Relaxed surfaces of AgIrO3 (Pmma)

Miller indices refer to the conventional cell with roughly a = 7.2 Å, b = 3.1 Å, c = 5.5 Å. A slab's termination, or an adsorbate's site, needn't be the most stable one. Unless it was free, the lattice is the bulk crystal's, which may come from another functional.

A (100) slab (4 Ag, 4 Ir and 12 O atoms), relaxed in RPBE with the first 6 atoms held:
20
Lattice="5.7258 0 0 0 6.274 0 0 0 21.7121" pbc="T T F"
O 4.511 0 10.554
O 4.511 3.137 10.554
Ir 0 1.568 10.856
Ir 0 4.705 10.856
O 1.215 0 11.158
O 1.215 3.137 11.158
O 3.962 3.151 6.969
O 3.962 6.26 6.969
Ir 4.478 4.705 7.585
O 0.109 4.705 8.833
Ag 2.561 0.059 8.969
Ag 2.561 3.078 8.969
O 0.829 1.568 9.17
O 4.897 4.705 12.542
Ag 3.164 3.196 12.743
Ag 3.164 6.215 12.743
O 5.617 1.568 12.879
Ir 1.248 1.568 14.127
O 1.763 0.014 14.743
O 1.763 3.123 14.743

A (100) slab with O added as an adsorbate (4 Ag, 4 Ir and 13 O atoms), relaxed in RPBE with the first 11 atoms held:
21
Lattice="5.7258 0 0 0 6.274 0 0 0 21.7121" pbc="T T F"
O 3.962 3.151 5.719
O 3.962 6.26 5.719
Ir 4.478 4.705 6.335
O 0.109 4.705 7.583
Ag 2.561 0.059 7.719
Ag 2.561 3.078 7.719
O 0.829 1.568 7.92
O 4.511 0 9.304
O 4.511 3.137 9.304
Ir 0 1.568 9.606
Ir 0 4.705 9.606
O 1.243 3.207 9.893
O 1.243 6.204 9.893
O 4.946 4.705 11.292
Ag 3.073 3.272 11.395
Ag 3.073 6.139 11.395
O 5.473 1.568 11.592
O 1.675 0.112 13.164
Ir 0.625 1.568 13.212
O 1.675 3.025 13.164
O 5.219 1.568 14.541

A (100) slab (4 Ag, 4 Ir and 12 O atoms), relaxed in RPBE with the first 11 atoms held:
20
Lattice="5.7258 0 0 0 6.274 0 0 0 21.7121" pbc="T T F"
O 3.962 3.151 5.719
O 3.962 6.26 5.719
Ir 4.478 4.705 6.335
O 0.109 4.705 7.583
Ag 2.561 0.059 7.719
Ag 2.561 3.078 7.719
O 0.829 1.568 7.92
O 4.511 0 9.304
O 4.511 3.137 9.304
Ir 0 1.568 9.606
Ir 0 4.705 9.606
O 1.244 3.216 9.87
O 1.244 6.195 9.87
O 4.919 4.705 11.297
Ag 3.176 3.21 11.495
Ag 3.176 6.201 11.495
O 5.687 1.568 11.603
Ir 1.3 1.568 12.867
O 1.809 0.018 13.506
O 1.809 3.119 13.506
